Relaxed surfaces of VLiO3 (R3c)

Miller indices refer to the conventional cell with roughly a = 4.9 Å, c = 13.4 Å. A slab's termination, or an adsorbate's site, needn't be the most stable one. Unless it was free, the lattice is the bulk crystal's, which may come from another functional.

A (11-23) slab (10 Li, 30 O and 10 V atoms), relaxed in r2SCAN with the first 20 atoms held:
50
Lattice="5.297 0 0 2.3042 8.2415 0 0 0 25.3622" pbc="T T F"
O 1.074 1.401 11.03
O 2.499 6.489 11.026
Li 5.779 5.789 11.137
O 3.722 1.918 11.282
O 1.615 3.988 11.346
V 5.645 2.865 11.502
O 4.264 4.515 11.603
O 5.148 7.666 11.598
Li 3.13 8.011 12.218
V 2.997 5.086 12.583
O 5.492 2.691 13.187
O 6.371 5.843 13.192
Li 3.474 1.991 13.299
O 3.722 6.361 13.443
O 4.608 0.189 13.508
V 5.645 7.307 13.663
O 1.96 0.716 13.764
O 2.843 3.868 13.759
Li 6.123 4.212 14.379
V 0.692 1.287 14.744
O 5.033 4.14 6.928
Li 5.167 8.211 7.955
V 4.878 4.489 8.471
O 3.557 7.386 8.568
O 3.152 4.87 8.887
O 2.388 1.491 8.984
O 5.996 5.767 8.973
Li 0.501 1.27 9.078
V 2.404 6.476 9.334
O 6.604 8.176 9.345
O 5.185 3.096 9.423
Li 2.805 3.244 9.893
V 3.071 0.68 10.376
Li 3.555 6.239 15.346
O 5.452 7.124 15.337
O 4.098 1.967 15.391
O 1.444 2.478 15.634
O 4.648 4.575 15.856
O 2.868 8.183 15.94
V 3.328 3.414 15.978
O 1.961 5.068 16.07
Li 3.712 0.323 16.391
V 5.907 5.491 17.059
O 3.165 3.092 17.552
O 4.181 6.455 17.611
V 3.005 7.648 17.653
O 6.67 7.064 17.866
O 5.963 4.405 18.232
Li 1.46 2.616 18.345
O 1.092 0.745 18.512

A (11-20) slab (10 Li, 30 O and 10 V atoms), relaxed in r2SCAN:
50
Lattice="5.297 0 0 0.6887 7.2107 0 0 0 27.4871" pbc="T T F"
O 4.224 3.535 7.313
O 4.617 6.742 7.889
O 2.352 1.715 8.249
V 3.229 3.446 8.551
V 2.671 0.002 8.783
O 2.657 5.16 8.788
Li 0.738 5.676 8.843
Li 0.523 1.972 8.982
O 0.689 0.163 9.694
O 4.291 2.994 9.816
O 3.344 0.19 10.316
O 1.586 3.049 10.361
O 5.435 5.235 10.689
Li 3.112 2.062 11.251
V 5.629 3.632 11.281
Li 3.478 5.596 11.311
V 5.973 7.192 11.258
O 5.136 1.574 11.828
O 3.685 3.839 12.243
O 1.952 6.567 12.187
O 1.037 3.829 12.828
O 4.585 6.593 12.785
O 2.471 1.605 13.148
V 2.618 0.019 13.728
Li 0.441 2.008 13.733
V 2.963 3.624 13.76
Li 0.785 5.614 13.754
O 2.816 5.211 14.339
O 0.693 0.224 14.66
O 4.241 2.988 14.702
O 3.341 0.234 15.244
O 1.607 2.962 15.3
O 5.48 5.179 15.659
V 5.284 0.027 16.206
Li 3.134 1.99 16.176
V 5.628 3.586 16.229
Li 3.456 5.668 16.236
O 5.091 1.63 16.798
O 1.93 6.655 17.127
O 3.689 3.795 17.171
O 4.636 6.599 17.671
O 1.033 3.768 17.793
Li 0.867 5.578 18.505
Li 0.394 2.071 18.644
O 2.313 1.554 18.7
V 3.015 3.607 18.704
V 3.573 7.051 18.936
O 2.696 5.32 19.238
O 4.272 3.137 19.598
O 4.568 7.14 20.175

A (11-23) slab (10 Li, 30 O and 10 V atoms), relaxed in r2SCAN with the first 20 atoms held:
50
Lattice="5.297 0 0 2.3042 8.2415 0 0 0 25.9348" pbc="T T F"
V 0.692 1.287 10.994
O 4.066 2.045 11.603
O 5.492 7.134 11.598
Li 3.474 6.433 11.71
O 1.418 2.562 11.854
O 4.608 4.632 11.919
V 3.341 3.509 12.075
O 0.539 0.069 12.171
O 1.96 5.159 12.175
Li 3.819 0.413 12.791
V 5.989 5.73 13.155
O 3.188 3.335 13.759
O 4.066 6.488 13.764
Li 1.17 2.635 13.871
O 6.715 7.005 14.016
O 2.304 0.834 14.08
V 3.341 7.952 14.236
O 4.952 1.361 14.337
O 5.836 4.512 14.332
Li 3.819 4.856 14.952
O 5.806 1.836 7.083
O 1.717 4.392 7.516
O 4.22 4.2 7.596
V 5.696 3.256 7.874
Li 0.673 0.222 8.361
V 3.007 4.953 8.652
O 3.856 6.456 9.069
O 4.427 0.224 9.548
O 5.555 2.823 9.496
O 6.499 5.873 9.513
Li 3.446 1.892 9.759
O 1.868 0.699 9.874
O 2.975 3.896 9.91
V 5.594 7.222 9.922
Li 6.137 4.255 10.78
V 3.694 1.804 15.459
O 1.918 2.649 15.84
O 3.163 7.771 15.852
Li 6.601 6.879 16.195
O 4.535 3.041 16.338
O 3.576 0.561 16.54
O 2.424 5.154 16.587
V 6.371 3.912 16.686
O 5.217 5.52 16.779
Li 1.788 0.295 17.309
V 3.753 5.635 17.787
O 1.083 3.362 18.198
Li 4.486 2.912 18.395
O 3.588 7.137 18.44
O 3.781 4.504 18.962

A (10-14) slab (8 Li, 24 O and 8 V atoms), relaxed in r2SCAN with the first 16 atoms held:
40
Lattice="4.9407 0 0 0 7.2435 0 0 0 25.106" pbc="T T F"
Li 0 1.785 10.952
Li 0 5.407 10.952
V 2.47 3.373 11.238
V 2.47 6.994 11.238
O 1.89 1.32 11.542
O 3.051 4.942 11.542
O 3.999 2.613 12.553
O 0.942 6.235 12.553
O 1.523 3.405 13.173
O 3.418 7.027 13.173
Li 2.47 1.534 13.589
Li 2.47 5.155 13.589
V 0 3.121 13.875
V 0 6.743 13.875
O 0.581 1.068 14.178
O 4.36 4.69 14.178
O 0.819 6.724 7.306
O 3.338 0.267 7.824
O 1.614 3.919 7.932
Li 2.379 5.776 8.073
Li 2.317 1.824 8.288
V 4.805 7.225 8.507
O 0.392 1.766 8.73
O 4.283 5.034 8.711
V 0.294 3.624 8.833
O 3.263 2.856 9.88
O 1.515 6.504 9.917
O 3.99 0.013 10.479
O 0.846 3.726 10.539
O 3.445 2.421 15.062
O 1.478 5.856 15.066
O 4.02 6.892 15.814
O 0.87 3.027 16.023
Li 0.018 4.877 16.175
V 2.568 2.98 16.436
V 2.537 6.195 16.376
Li 4.78 1.281 16.582
O 3.137 4.6 16.961
O 1.638 6.988 17.445
O 3.009 1.989 17.619

A (01-12) slab (6 Li, 18 O and 6 V atoms), relaxed in r2SCAN with the first 10 atoms held:
30
Lattice="4.9407 0 0 0 5.297 0 0 0 24.4002" pbc="T T F"
O 3.999 1.615 10.885
O 3.412 4.264 10.885
V 0 0.348 11.517
V 2.47 2.997 11.517
O 1.523 1.074 11.733
O 0.947 3.722 11.733
O 4.36 0.195 13.108
O 3.051 2.843 13.108
Li 2.47 0.826 13.515
Li 0 3.474 13.515
O 1.09 1.096 7.26
O 1.381 3.744 7.26
V 2.397 2.609 7.932
V 0.073 5.257 7.932
O 3.535 0.81 8.021
O 3.876 3.459 8.021
O 1.887 2.493 9.552
O 0.583 5.142 9.552
Li 2.51 0.456 9.807
Li 4.901 3.104 9.807
O 0.923 1.957 14.513
O 1.547 4.605 14.513
V 4.907 0.68 15.087
V 2.504 3.329 15.087
O 3.371 1.404 15.307
O 4.04 4.053 15.307
O 0.498 0.473 16.688
O 1.972 3.121 16.688
Li 2.196 1.23 16.772
Li 0.274 3.878 16.772

A (01-15) slab (20 Li, 60 O and 20 V atoms), relaxed in r2SCAN with the first 38 atoms held:
100
Lattice="8.768 0 0 -2.784 9.4811 0 0 0 25.9102" pbc="T T F"
Li 3.491 3.6 11.054
Li 2.099 8.34 11.054
O 2.042 2.192 11.286
V 0.418 2.697 11.314
O 0.65 6.933 11.286
V -0.974 7.438 11.314
O 5.244 4.72 11.551
O 3.852 9.46 11.551
O 0.529 4.317 11.82
O -0.863 9.058 11.82
Li 6.483 1.904 12.189
Li 5.091 6.644 12.189
V 3.41 1.001 12.449
O 4.503 2.304 12.421
V 2.018 5.742 12.449
O 3.111 7.045 12.421
O -0.205 1.909 12.686
O -1.597 6.65 12.686
O 2.988 4.439 12.955
O 1.596 9.18 12.955
Li 0.707 0.208 13.324
Li -0.685 4.948 13.324
O 6.634 3.541 13.556
V 5.01 4.046 13.584
O 5.242 8.281 13.556
V 3.618 8.786 13.584
O 2.46 1.327 13.821
O 1.068 6.068 13.821
O 6.513 0.925 14.09
O 5.121 5.666 14.09
Li 2.307 3.252 14.459
Li 0.915 7.993 14.459
V 8.002 2.35 14.719
O 0.327 3.653 14.691
V 6.61 7.09 14.719
O -1.065 8.393 14.691
O 4.387 3.258 14.956
O 2.995 7.998 14.956
O 0.43 2.762 6.792
O 0.712 8.389 6.931
O 2.677 4.38 7.663
Li 3.071 8.929 7.741
Li 4.65 4.295 7.828
V 1.531 3.047 7.942
O 5.356 1.215 8.008
Li 7.618 2.867 8.065
O 0.768 5.919 8.176
O 2.52 1.592 8.274
V 0.58 7.621 8.334
O 6.378 4.223 8.448
O 4.308 6.132 8.519
O 4.638 8.856 8.707
V 2.704 5.884 8.824
Li 5.995 7.151 8.894
V 4.153 1.597 9.058
O 2.245 7.689 9.056
O 0.596 3.377 9.314
O -0.821 8.087 9.265
O 4.44 3.159 9.571
Li 1.873 0.452 9.898
Li 0.339 5.182 9.998
O 0.091 1.029 10.193
V 6.331 4.334 10.17
O -1.436 5.719 10.287
V 5.024 9.19 10.286
O 3.96 0.537 10.415
O 2.525 5.296 10.388
O 7.223 3.002 10.733
O 5.847 7.753 10.764
Li 3.426 6.156 14.807
O 0.165 1.065 15.261
O -1.242 5.84 15.344
Li 5.176 1.538 15.452
V 2.218 0.615 15.849
O 3.857 0.119 15.928
O 2.465 4.883 15.89
V 0.837 5.389 15.931
O 7.021 2.75 16.148
O 5.537 7.528 16.104
O 2.285 2.279 16.371
O 0.972 7.031 16.428
Li 5.584 9.447 16.842
V 3.637 3.506 17.069
Li 6.973 4.551 17.065
O 4.975 4.944 17.115
O -1.219 9.302 17.131
O 0.189 4.594 17.221
V 2.168 8.447 17.217
O 6.15 0.22 17.272
O 4.732 2.312 17.462
V 4.97 6.607 17.528
V 6.781 2.031 17.821
O 3.363 7.155 17.839
Li 0.996 2.889 17.946
O 8.317 1.457 18.096
Li -0.734 7.858 18.282
O 2.792 3.789 18.405
O 1.212 8.652 18.479
O 6.151 6.947 18.606
O 6.687 3.323 18.776
